Relaxed surfaces of BiOCl (P4/nmm)

Miller indices refer to the conventional cell with roughly a = 3.9 Å, c = 7.2 Å. A slab's termination, or an adsorbate's site, needn't be the most stable one. Unless it was free, the lattice is the bulk crystal's, which may come from another functional.

A (001) slab (6 Bi, 6 Cl and 6 O atoms), relaxed in r2SCAN+rVV10 with the first 6 atoms held:
18
Lattice="3.8542 0 0 0 3.8542 0 0 0 34.0987" pbc="T T F"
Cl 2.891 2.891 14.485
Bi 0.964 0.964 15.801
O 2.891 0.964 17.049
O 0.964 2.891 17.049
Bi 2.891 2.891 18.298
Cl 0.964 0.964 19.614
Cl 2.891 2.891 6.973
Bi 0.964 0.964 8.359
O 2.891 0.964 9.624
O 0.964 2.891 9.624
Bi 2.891 2.891 10.891
Cl 0.964 0.964 12.239
Cl 2.891 2.891 21.86
Bi 0.964 0.964 23.208
O 2.891 0.964 24.475
O 0.964 2.891 24.475
Bi 2.891 2.891 25.74
Cl 0.964 0.964 27.125
